Relaxed structures from a DFT study of Mo at the coincidence interface of Ru(0001) with Si-terminated 3C-SiC(111)

They can include metastable forms and reference structures, such as a clean host or a free molecule. Learned potentials proposed many of the starting structures, and made any amorphous part.

A periodic cell (C36MoRu83Si36), relaxed in r2SCAN with the first 30 atoms held:
156
Lattice="8.1126 4.6838 0 -8.1126 4.6838 0 0 0 25.0647" pbc="T T T"
Si 0.049 0.054 21.236
Si -2.673 1.611 21.236
Si 2.736 1.611 21.236
Si -5.365 3.158 21.236
Si 0.044 3.159 21.236
Si 5.453 3.158 21.236
Si -2.655 4.737 21.236
Si 2.754 4.737 21.236
Si 0.032 6.295 21.236
C 0.943 1.608 21.711
C -1.761 6.291 21.711
C 3.647 6.291 21.711
C -1.761 3.169 21.886
C 3.648 3.169 21.886
C -4.466 4.73 21.921
C 0.943 4.73 21.921
C 6.351 4.73 21.921
C 0.943 7.853 21.886
Ru -1.768 1.61 23.75
Ru 0.943 1.608 23.803
Ru -5.817 3.943 23.75
Ru -0.408 3.943 23.75
Ru 5 3.943 23.75
Ru -3.108 3.953 23.75
Ru 2.301 3.953 23.75
Ru -4.472 6.295 23.75
Ru -1.761 6.291 23.803
Ru 0.937 6.294 23.75
Ru 3.647 6.291 23.803
Ru -0.404 8.637 23.75
Ru -3.104 2.397 0.767
Ru -0.419 2.393 0.768
Ru 2.304 2.396 0.767
Ru -7.167 4.721 0.768
Ru -4.465 4.732 0.773
Ru -1.759 4.72 0.768
Ru 0.943 4.731 0.773
Ru 3.65 4.72 0.768
Ru 6.352 4.731 0.772
Ru -3.124 7.077 0.768
Ru -0.4 7.08 0.768
Ru 2.285 7.077 0.768
Ru -1.762 1.606 2.893
Ru 0.943 1.609 2.918
Ru 5.001 3.95 2.894
Ru -5.815 3.951 2.894
Ru -3.114 3.953 2.893
Ru -0.407 3.951 2.895
Ru 2.294 3.953 2.893
Ru -4.466 6.291 2.894
Ru -1.761 6.292 2.909
Ru 0.942 6.291 2.894
Ru 3.647 6.293 2.909
Ru -0.41 8.638 2.893
Ru -3.112 2.391 5.032
Ru -0.412 2.392 5.034
Ru 2.297 2.391 5.034
Ru -7.172 4.728 5.035
Ru -1.764 4.729 5.035
Ru 3.646 4.729 5.034
Ru -3.115 7.076 5.035
Ru -0.407 7.074 5.034
Ru 2.293 7.075 5.033
Ru -4.466 4.732 5.054
Ru 0.942 4.731 5.054
Ru 6.351 4.732 5.053
Ru -1.757 1.61 7.177
Ru 0.943 1.61 7.193
Ru -3.112 3.944 7.185
Ru 2.293 3.949 7.177
Ru -5.817 3.956 7.177
Ru -0.41 3.959 7.176
Ru 4.994 3.955 7.185
Ru -4.457 6.294 7.175
Ru -1.761 6.294 7.184
Ru 0.949 6.299 7.185
Ru 3.647 6.294 7.184
Ru -0.412 8.629 7.176
Ru -3.121 2.383 9.295
Ru -0.397 2.391 9.296
Ru 2.289 2.38 9.294
Ru -7.176 4.744 9.296
Ru -4.467 4.739 9.297
Ru -1.767 4.739 9.303
Ru 0.941 4.729 9.298
Ru 3.644 4.743 9.296
Ru 6.359 4.734 9.297
Ru -3.105 7.077 9.303
Ru -0.412 7.067 9.302
Ru 2.306 7.073 9.296
Ru -1.808 1.603 11.351
Ru -5.787 3.917 11.351
Ru -0.382 3.922 11.358
Ru 5.021 3.919 11.356
Ru -3.095 3.987 11.356
Ru 2.312 3.996 11.352
Ru -4.504 6.288 11.358
Ru 0.903 6.293 11.356
Ru -0.397 8.672 11.358
Ru -1.763 6.294 11.486
Ru 3.646 6.293 11.518
Mo 0.941 1.609 11.597
Si -2.601 1.602 13.666
Si -5.396 3.224 13.666
Si 0.001 3.244 13.676
Si 5.423 3.221 13.665
Si -2.697 4.68 13.665
Si 2.709 4.677 13.666
Si -5.282 6.285 13.675
Si 0.1 6.285 13.665
Si -0.007 9.341 13.675
C 0.942 1.607 14.171
C -1.762 6.29 14.208
C 3.646 6.29 14.204
C -1.766 3.169 14.371
C 3.65 3.17 14.371
C -4.464 4.725 14.383
C 0.943 4.733 14.383
C 6.346 4.728 14.383
C 0.942 7.847 14.371
Si 0.942 1.607 16.156
Si -1.764 3.169 16.231
Si 3.648 3.169 16.231
Si -4.465 4.728 16.236
Si 0.942 4.731 16.236
Si 6.349 4.728 16.236
Si -1.762 6.29 16.17
Si 3.646 6.29 16.169
Si 0.942 7.849 16.23
C -0.844 1.608 16.823
C -3.571 3.154 16.831
C 1.837 3.153 16.823
C -6.279 4.743 16.823
C -0.869 4.741 16.83
C 4.539 4.742 16.831
C -3.55 6.292 16.83
C 1.859 6.292 16.831
C -0.867 7.838 16.83
Si -0.848 1.608 18.717
Si -3.569 3.159 18.721
Si 1.839 3.158 18.717
Si -6.275 4.74 18.717
Si -0.866 4.739 18.721
Si 4.542 4.739 18.721
Si -3.554 6.292 18.721
Si 1.855 6.292 18.721
Si -0.865 7.843 18.721
C 0.03 0.031 19.335
C -2.643 1.605 19.335
C 2.764 1.605 19.335
C -5.375 3.187 19.335
C 0.034 3.186 19.335
C 5.442 3.186 19.336
C -2.675 4.714 19.336
C 2.733 4.713 19.335
C 0.06 6.289 19.336

A periodic cell (C36MoRu83Si36), relaxed in r2SCAN with the first 30 atoms held:
156
Lattice="8.1126 4.6838 0 -8.1126 4.6838 0 0 0 25.0647" pbc="T T T"
Si 0.049 0.054 21.236
Si -2.673 1.611 21.236
Si 2.736 1.611 21.236
Si -5.365 3.158 21.236
Si 0.044 3.159 21.236
Si 5.453 3.158 21.236
Si -2.655 4.737 21.236
Si 2.754 4.737 21.236
Si 0.032 6.295 21.236
C 0.943 1.608 21.711
C -1.761 6.291 21.711
C 3.647 6.291 21.711
C -1.761 3.169 21.886
C 3.648 3.169 21.886
C -4.466 4.73 21.921
C 0.943 4.73 21.921
C 6.351 4.73 21.921
C 0.943 7.853 21.886
Ru -1.768 1.61 23.75
Ru 0.943 1.608 23.803
Ru -5.817 3.943 23.75
Ru -0.408 3.943 23.75
Ru 5 3.943 23.75
Ru -3.108 3.953 23.75
Ru 2.301 3.953 23.75
Ru -4.472 6.295 23.75
Ru -1.761 6.291 23.803
Ru 0.937 6.294 23.75
Ru 3.647 6.291 23.803
Ru -0.404 8.637 23.75
Ru -3.103 2.397 0.768
Ru -0.419 2.393 0.771
Ru 2.305 2.397 0.767
Ru -7.166 4.719 0.768
Ru -4.464 4.731 0.772
Ru -1.758 4.719 0.769
Ru 0.945 4.73 0.773
Ru 3.651 4.719 0.768
Ru 6.353 4.731 0.773
Ru -3.122 7.076 0.768
Ru -0.399 7.08 0.766
Ru 2.286 7.076 0.768
Ru -1.76 1.608 2.897
Ru 0.945 1.609 2.912
Ru -5.814 3.948 2.893
Ru -0.406 3.949 2.898
Ru 5.001 3.949 2.893
Ru -3.111 3.952 2.894
Ru 2.296 3.952 2.895
Ru -4.463 6.291 2.892
Ru -1.76 6.293 2.907
Ru 0.944 6.293 2.892
Ru 3.648 6.292 2.908
Ru -0.407 8.637 2.895
Ru -3.113 2.395 5.028
Ru -0.409 2.391 5.049
Ru 2.304 2.395 5.029
Ru -7.171 4.721 5.029
Ru -1.767 4.728 5.03
Ru 0.95 4.732 5.045
Ru 3.647 4.728 5.035
Ru 6.356 4.724 5.044
Ru -3.114 7.075 5.035
Ru -0.404 7.073 5.034
Ru 2.295 7.075 5.034
Ru -4.464 4.731 5.051
Ru -1.758 1.612 7.174
Ru 0.952 1.608 7.177
Ru -3.108 3.94 7.183
Ru 2.297 3.942 7.185
Ru -5.819 3.956 7.183
Ru -0.411 3.962 7.177
Ru 4.995 3.957 7.183
Ru -4.458 6.297 7.182
Ru -1.758 6.293 7.186
Ru 0.952 6.298 7.183
Ru 3.652 6.293 7.188
Ru -0.404 8.63 7.183
Ru -3.115 2.383 9.308
Mo -0.403 2.4 9.336
Ru 2.301 2.386 9.305
Ru -7.178 4.73 9.305
Ru -4.462 4.732 9.289
Ru -1.775 4.737 9.303
Ru 0.954 4.734 9.293
Ru 3.641 4.74 9.302
Ru 6.357 4.726 9.289
Ru -3.105 7.076 9.299
Ru -0.411 7.063 9.298
Ru 2.308 7.077 9.302
Ru -1.804 1.581 11.379
Ru -5.789 3.925 11.354
Ru -0.384 3.938 11.379
Ru 5.02 3.918 11.354
Ru -3.093 3.981 11.367
Ru 2.304 3.984 11.361
Ru -4.493 6.283 11.359
Ru 0.909 6.295 11.356
Ru -0.394 8.671 11.361
Ru 0.943 1.606 11.507
Ru -1.764 6.296 11.483
Ru 3.643 6.294 11.507
Si -2.61 1.614 13.684
Si -5.392 3.225 13.667
Si 0.017 3.218 13.672
Si 5.425 3.223 13.666
Si -8.105 4.687 13.668
Si -2.694 4.685 13.67
Si 2.71 4.682 13.667
Si -5.307 6.287 13.666
Si 0.098 6.29 13.667
C 0.946 1.607 14.214
C -1.761 6.295 14.211
C 3.644 6.294 14.211
C -1.76 3.174 14.372
C 3.647 3.17 14.364
C -4.464 4.731 14.377
C 0.941 4.732 14.377
C 6.349 4.734 14.375
C 0.942 7.856 14.363
Si 0.943 1.609 16.171
Si -1.761 3.171 16.233
Si 3.647 3.17 16.227
Si -4.466 4.731 16.234
Si 0.941 4.732 16.234
Si 6.35 4.732 16.234
Si -1.762 6.293 16.171
Si 3.645 6.293 16.173
Si 0.943 7.854 16.227
C -0.846 1.61 16.83
C -3.571 3.157 16.83
C 1.838 3.158 16.828
C -6.277 4.743 16.829
C -0.868 4.744 16.831
C 4.539 4.743 16.828
C -3.55 6.294 16.829
C 1.857 6.294 16.829
C -0.866 7.842 16.828
Si -0.85 1.609 18.72
Si -3.569 3.16 18.721
Si 1.84 3.161 18.719
Si -6.274 4.739 18.72
Si -0.866 4.74 18.721
Si 4.542 4.739 18.72
Si -3.554 6.293 18.72
Si 1.854 6.293 18.72
Si -0.864 7.845 18.72
C 0.03 0.032 19.336
C -2.644 1.606 19.336
C 2.764 1.606 19.335
C -5.375 3.187 19.336
C 0.034 3.188 19.336
C 5.442 3.187 19.335
C -2.675 4.716 19.336
C 2.734 4.716 19.335
C 0.06 6.29 19.336

A periodic cell (C36MoRu83Si36), relaxed in r2SCAN with the first 30 atoms held:
156
Lattice="8.1126 4.6838 0 -8.1126 4.6838 0 0 0 25.0647" pbc="T T T"
Si 0.049 0.054 21.236
Si -2.673 1.611 21.236
Si 2.736 1.611 21.236
Si -5.365 3.158 21.236
Si 0.044 3.159 21.236
Si 5.453 3.158 21.236
Si -2.655 4.737 21.236
Si 2.754 4.737 21.236
Si 0.032 6.295 21.236
C 0.943 1.608 21.711
C -1.761 6.291 21.711
C 3.647 6.291 21.711
C -1.761 3.169 21.886
C 3.648 3.169 21.886
C -4.466 4.73 21.921
C 0.943 4.73 21.921
C 6.351 4.73 21.921
C 0.943 7.853 21.886
Ru -1.768 1.61 23.75
Ru 0.943 1.608 23.803
Ru -5.817 3.943 23.75
Ru -0.408 3.943 23.75
Ru 5 3.943 23.75
Ru -3.108 3.953 23.75
Ru 2.301 3.953 23.75
Ru -4.472 6.295 23.75
Ru -1.761 6.291 23.803
Ru 0.937 6.294 23.75
Ru 3.647 6.291 23.803
Ru -0.404 8.637 23.75
Ru -3.105 2.396 0.766
Ru -0.419 2.393 0.768
Ru 2.304 2.395 0.767
Ru -7.166 4.72 0.767
Ru -4.465 4.731 0.777
Ru -1.759 4.72 0.768
Ru 0.944 4.731 0.773
Ru 3.649 4.72 0.768
Ru 6.352 4.731 0.773
Ru -3.123 7.076 0.767
Ru -0.4 7.08 0.767
Ru 2.286 7.077 0.768
Ru -1.762 1.606 2.892
Ru 0.944 1.608 2.913
Ru -5.816 3.95 2.899
Ru -3.114 3.952 2.897
Ru -0.407 3.95 2.894
Ru 2.294 3.953 2.892
Ru 5.002 3.95 2.893
Ru -4.465 6.291 2.898
Ru -1.761 6.292 2.912
Ru 0.942 6.29 2.893
Ru 3.648 6.293 2.913
Ru -0.41 8.637 2.891
Ru -3.112 2.386 5.028
Ru -0.411 2.392 5.035
Ru 2.293 2.391 5.029
Ru -7.175 4.731 5.029
Ru -1.759 4.731 5.029
Ru 3.645 4.728 5.036
Ru -3.111 7.076 5.028
Ru -0.406 7.073 5.035
Ru 2.294 7.07 5.029
Ru -4.466 4.731 5.069
Ru 0.943 4.731 5.054
Ru 6.351 4.731 5.053
Ru -1.752 1.614 7.181
Ru 0.948 1.609 7.188
Ru -3.11 3.942 7.175
Ru 2.298 3.943 7.185
Ru -5.824 3.954 7.175
Ru -0.414 3.954 7.185
Ru 4.994 3.956 7.182
Ru -4.457 6.3 7.175
Ru -1.763 6.29 7.188
Ru 0.95 6.298 7.185
Ru 3.646 6.297 7.188
Ru -0.408 8.626 7.182
Ru -3.118 2.371 9.299
Ru -0.397 2.391 9.299
Ru 2.287 2.379 9.308
Ru -7.184 4.745 9.3
Ru -1.766 4.743 9.309
Ru 0.944 4.733 9.291
Ru 3.64 4.742 9.298
Ru 6.353 4.732 9.29
Ru -3.095 7.08 9.3
Ru -0.414 7.062 9.298
Ru 2.308 7.071 9.309
Mo -4.465 4.732 9.368
Ru -1.79 1.598 11.354
Ru -5.816 3.923 11.383
Ru -0.378 3.922 11.354
Ru 5.026 3.933 11.355
Ru -3.087 3.966 11.383
Ru 2.307 3.991 11.354
Ru -4.491 6.308 11.383
Ru 0.903 6.282 11.354
Ru -0.405 8.666 11.354
Ru 0.956 1.607 11.51
Ru -1.769 6.283 11.509
Ru 3.642 6.305 11.511
Si -2.606 1.598 13.663
Si -5.373 3.214 13.678
Si 0.016 3.221 13.665
Si 5.427 3.221 13.663
Si -8.108 4.684 13.663
Si -2.701 4.702 13.678
Si 2.711 4.682 13.665
Si -5.325 6.272 13.677
Si 0.098 6.284 13.665
C 0.933 1.606 14.219
C -1.759 6.298 14.219
C 3.651 6.284 14.219
C -1.766 3.173 14.352
C 3.643 3.162 14.352
C -4.467 4.729 14.389
C 0.942 4.729 14.375
C 6.35 4.729 14.376
C 0.949 7.852 14.352
Si 0.939 1.607 16.173
Si -1.764 3.17 16.223
Si 3.646 3.165 16.223
Si -4.466 4.729 16.241
Si 0.942 4.729 16.232
Si 6.351 4.729 16.232
Si -1.76 6.293 16.173
Si 3.648 6.287 16.173
Si 0.945 7.853 16.222
C -0.849 1.61 16.827
C -3.57 3.154 16.829
C 1.838 3.155 16.827
C -6.279 4.741 16.829
C -0.869 4.741 16.826
C 4.54 4.737 16.827
C -3.549 6.293 16.829
C 1.858 6.292 16.826
C -0.863 7.841 16.827
Si -0.851 1.609 18.719
Si -3.568 3.158 18.72
Si 1.84 3.159 18.719
Si -6.275 4.738 18.72
Si -0.866 4.738 18.719
Si 4.542 4.736 18.719
Si -3.554 6.293 18.72
Si 1.854 6.292 18.719
Si -0.863 7.844 18.719
C 0.029 0.032 19.335
C -2.645 1.604 19.335
C 2.764 1.605 19.335
C -5.374 3.186 19.335
C 0.034 3.186 19.334
C 5.444 3.186 19.335
C -2.674 4.715 19.335
C 2.734 4.715 19.335
C 0.06 6.289 19.335

A slab (C36MoRu83Si36, net moment 8.7 μB), relaxed in r2SCAN with the first 30 atoms held:
156
Lattice="8.1126 4.6838 0 -8.1126 4.6838 0 0 0 35.72" pbc="T T F"
Si 0.049 0.054 14.022
Si -2.673 1.611 14.022
Si 2.736 1.611 14.022
Si -5.365 3.158 14.022
Si 0.044 3.159 14.022
Si 5.453 3.158 14.022
Si -2.655 4.737 14.022
Si 2.754 4.737 14.022
Si 0.032 6.295 14.022
C 0.943 1.608 14.496
C -1.761 6.291 14.496
C 3.647 6.291 14.496
C -1.761 3.169 14.671
C 3.648 3.169 14.671
C -4.466 4.73 14.707
C 0.943 4.73 14.707
C 6.351 4.73 14.707
C 0.943 7.853 14.671
Ru -1.768 1.61 16.535
Ru -5.817 3.943 16.535
Ru -0.408 3.943 16.535
Ru 5 3.943 16.535
Ru -3.108 3.953 16.535
Ru 2.301 3.953 16.535
Ru -4.472 6.295 16.535
Ru 0.937 6.294 16.535
Ru -0.404 8.637 16.535
Ru 0.943 1.608 16.589
Ru -1.761 6.291 16.589
Ru 3.647 6.291 16.589
Si 0.041 0.046 6.496
Si -2.661 1.607 6.496
Si 2.747 1.608 6.496
Si -5.367 3.17 6.496
Si 0.041 3.17 6.496
Si 5.45 3.17 6.496
Si -2.663 4.729 6.496
Si 2.745 4.729 6.496
Si 0.043 6.291 6.496
C 0.943 1.608 7.086
C -1.761 3.169 7.092
C 3.647 3.169 7.092
C -4.465 4.73 7.093
C 0.943 4.73 7.093
C 6.352 4.73 7.093
C -1.761 6.292 7.086
C 3.647 6.291 7.086
C 0.943 7.853 7.092
Si 0.943 1.608 8.991
Si -1.761 3.169 8.998
Si 3.647 3.169 8.998
Si -4.465 4.73 8.999
Si 0.943 4.73 8.999
Si 6.351 4.73 8.999
Si -1.761 6.292 8.991
Si 3.647 6.291 8.991
Si 0.943 7.853 8.998
C -0.856 1.608 9.605
C -3.565 3.165 9.605
C 1.843 3.165 9.605
C -6.27 4.734 9.605
C -0.862 4.733 9.605
C 4.546 4.733 9.605
C -3.56 6.292 9.605
C 1.849 6.292 9.605
C -0.861 7.849 9.605
Si -0.856 1.608 11.505
Si -3.565 3.166 11.505
Si 1.843 3.166 11.505
Si -6.27 4.733 11.506
Si -0.862 4.733 11.506
Si 4.547 4.733 11.506
Si -3.56 6.292 11.506
Si 1.848 6.292 11.505
Si -0.861 7.85 11.505
C 0.032 0.034 12.114
C -2.647 1.605 12.114
C 2.762 1.606 12.114
C -5.372 3.184 12.114
C 0.036 3.184 12.114
C 5.444 3.184 12.114
C -2.672 4.718 12.114
C 2.736 4.718 12.114
C 0.057 6.289 12.114
Ru -3.106 2.395 18.618
Ru -0.422 2.391 18.621
Ru 2.302 2.395 18.617
Ru -7.17 4.717 18.618
Ru -4.467 4.729 18.619
Ru -1.762 4.717 18.619
Ru 0.941 4.728 18.62
Ru 3.647 4.717 18.618
Ru 6.35 4.729 18.62
Ru -3.126 7.075 18.619
Ru -0.402 7.079 18.617
Ru 2.282 7.075 18.619
Ru -1.765 1.605 20.749
Ru -5.823 3.945 20.745
Ru -3.118 3.946 20.749
Ru -0.415 3.946 20.75
Ru 2.29 3.946 20.749
Ru 4.992 3.945 20.745
Ru -4.469 6.288 20.744
Ru 0.939 6.29 20.744
Ru -0.414 8.63 20.75
Ru 0.937 1.605 20.762
Ru -1.768 6.289 20.758
Ru 3.64 6.288 20.758
Ru -3.123 2.388 22.884
Ru -0.421 2.384 22.905
Ru 2.293 2.388 22.885
Ru -7.18 4.717 22.885
Ru -4.475 4.725 22.896
Ru -1.775 4.723 22.884
Ru 0.939 4.726 22.89
Ru 3.638 4.722 22.89
Ru 6.344 4.72 22.89
Ru -3.125 7.068 22.892
Ru -0.415 7.067 22.89
Ru 2.284 7.069 22.892
Ru -1.778 1.599 25.021
Ru 0.94 1.598 25.021
Ru -5.828 3.945 25.03
Ru -3.119 3.942 25.029
Ru 2.284 3.942 25.029
Ru 4.99 3.945 25.03
Ru -0.419 3.952 25.022
Ru -4.476 6.286 25.03
Ru -1.77 6.284 25.029
Ru 0.932 6.285 25.029
Ru 3.639 6.285 25.029
Ru -0.417 8.631 25.029
Ru -3.128 2.39 27.171
Mo -0.418 2.383 27.201
Ru 2.293 2.389 27.171
Ru -7.181 4.716 27.172
Ru -4.472 4.724 27.168
Ru -1.779 4.727 27.172
Ru 0.944 4.727 27.174
Ru 3.638 4.724 27.166
Ru 6.346 4.716 27.174
Ru -3.122 7.067 27.17
Ru -0.418 7.067 27.165
Ru 2.286 7.067 27.17
Ru -1.775 1.599 29.228
Ru 0.939 1.599 29.23
Ru -5.823 3.938 29.211
Ru -3.122 3.944 29.218
Ru 2.287 3.943 29.217
Ru 4.988 3.937 29.212
Ru -0.418 3.95 29.229
Ru -4.466 6.288 29.211
Ru -1.774 6.292 29.213
Ru 0.939 6.293 29.211
Ru 3.631 6.287 29.214
Ru -0.417 8.627 29.217

A slab (C36MoRu83Si36, net moment 8.7 μB), relaxed in r2SCAN with the first 30 atoms held:
156
Lattice="8.1126 4.6838 0 -8.1126 4.6838 0 0 0 35.72" pbc="T T F"
Si 0.049 0.054 14.022
Si -2.673 1.611 14.022
Si 2.736 1.611 14.022
Si -5.365 3.158 14.022
Si 0.044 3.159 14.022
Si 5.453 3.158 14.022
Si -2.655 4.737 14.022
Si 2.754 4.737 14.022
Si 0.032 6.295 14.022
C 0.943 1.608 14.496
C -1.761 6.291 14.496
C 3.647 6.291 14.496
C -1.761 3.169 14.671
C 3.648 3.169 14.671
C -4.466 4.73 14.707
C 0.943 4.73 14.707
C 6.351 4.73 14.707
C 0.943 7.853 14.671
Ru -1.768 1.61 16.535
Ru -5.817 3.943 16.535
Ru -0.408 3.943 16.535
Ru 5 3.943 16.535
Ru -3.108 3.953 16.535
Ru 2.301 3.953 16.535
Ru -4.472 6.295 16.535
Ru 0.937 6.294 16.535
Ru -0.404 8.637 16.535
Ru 0.943 1.608 16.589
Ru -1.761 6.291 16.589
Ru 3.647 6.291 16.589
Si 0.041 0.045 6.496
Si -2.661 1.607 6.496
Si 2.747 1.607 6.496
Si -5.367 3.17 6.496
Si 0.042 3.17 6.496
Si 5.45 3.17 6.496
Si -2.663 4.729 6.496
Si 2.745 4.729 6.496
Si 0.043 6.291 6.496
C 0.943 1.607 7.086
C -1.761 3.169 7.092
C 3.647 3.169 7.092
C -4.465 4.73 7.093
C 0.943 4.73 7.093
C 6.352 4.73 7.093
C -1.761 6.291 7.086
C 3.647 6.291 7.086
C 0.943 7.853 7.092
Si 0.943 1.607 8.991
Si -1.761 3.169 8.997
Si 3.647 3.169 8.997
Si -4.465 4.73 8.998
Si 0.943 4.73 8.998
Si 6.352 4.73 8.998
Si -1.761 6.291 8.991
Si 3.647 6.291 8.991
Si 0.943 7.853 8.997
C -0.855 1.608 9.605
C -3.565 3.165 9.605
C 1.843 3.165 9.605
C -6.27 4.733 9.605
C -0.862 4.733 9.605
C 4.546 4.733 9.605
C -3.56 6.292 9.605
C 1.849 6.292 9.605
C -0.861 7.849 9.605
Si -0.856 1.608 11.505
Si -3.565 3.165 11.505
Si 1.843 3.166 11.505
Si -6.27 4.733 11.505
Si -0.862 4.733 11.505
Si 4.547 4.733 11.505
Si -3.56 6.292 11.505
Si 1.848 6.292 11.505
Si -0.861 7.849 11.505
C 0.032 0.034 12.114
C -2.647 1.605 12.114
C 2.761 1.605 12.114
C -5.372 3.183 12.114
C 0.036 3.183 12.114
C 5.444 3.183 12.114
C -2.672 4.718 12.114
C 2.736 4.718 12.114
C 0.058 6.289 12.114
Ru -3.102 2.397 18.617
Ru -0.417 2.393 18.618
Ru 2.306 2.397 18.618
Ru -7.165 4.72 18.618
Ru -4.464 4.732 18.62
Ru -1.757 4.719 18.618
Ru 0.945 4.732 18.62
Ru 3.651 4.719 18.618
Ru 6.353 4.732 18.62
Ru -3.122 7.078 18.618
Ru -0.398 7.081 18.617
Ru 2.286 7.078 18.617
Ru -1.757 1.609 20.746
Ru -5.814 3.952 20.747
Ru -3.11 3.952 20.744
Ru -0.406 3.952 20.747
Ru 2.298 3.952 20.746
Ru 5.002 3.952 20.745
Ru -4.461 6.293 20.746
Ru 0.947 6.294 20.744
Ru -0.406 8.636 20.746
Ru 0.946 1.61 20.766
Ru -1.758 6.293 20.759
Ru 3.65 6.294 20.759
Ru -3.107 2.392 22.889
Ru -0.408 2.393 22.89
Ru 2.303 2.393 22.89
Ru -7.165 4.729 22.89
Ru -4.461 4.733 22.896
Ru -1.757 4.731 22.889
Ru 0.947 4.734 22.896
Ru 3.651 4.731 22.889
Ru 6.356 4.733 22.896
Ru -3.111 7.076 22.889
Ru -0.402 7.076 22.889
Ru 2.298 7.077 22.889
Ru -1.755 1.608 25.022
Ru 0.949 1.612 25.031
Ru -5.806 3.956 25.022
Ru -3.106 3.954 25.027
Ru -0.398 3.956 25.022
Ru 2.298 3.957 25.022
Ru 5.006 3.954 25.027
Ru -4.458 6.291 25.022
Ru -1.755 6.295 25.025
Ru 0.95 6.296 25.027
Ru 3.654 6.296 25.025
Ru -0.406 8.64 25.022
Ru -3.104 2.397 27.16
Ru -0.397 2.393 27.174
Ru 2.303 2.393 27.173
Ru -7.16 4.739 27.174
Ru -4.455 4.737 27.174
Ru -1.754 4.735 27.16
Ru 0.953 4.736 27.174
Ru 3.66 4.736 27.16
Ru 6.362 4.737 27.174
Ru -3.102 7.082 27.16
Ru -0.397 7.076 27.16
Ru 2.303 7.077 27.16
Ru -1.769 1.606 29.216
Mo 0.954 1.614 29.223
Ru -5.793 3.945 29.216
Ru -3.101 3.954 29.211
Ru -0.401 3.974 29.216
Ru 2.308 3.975 29.216
Ru 5.008 3.955 29.212
Ru -4.436 6.291 29.216
Ru -1.75 6.299 29.218
Ru 0.954 6.3 29.211
Ru 3.659 6.298 29.218
Ru -0.415 8.627 29.216
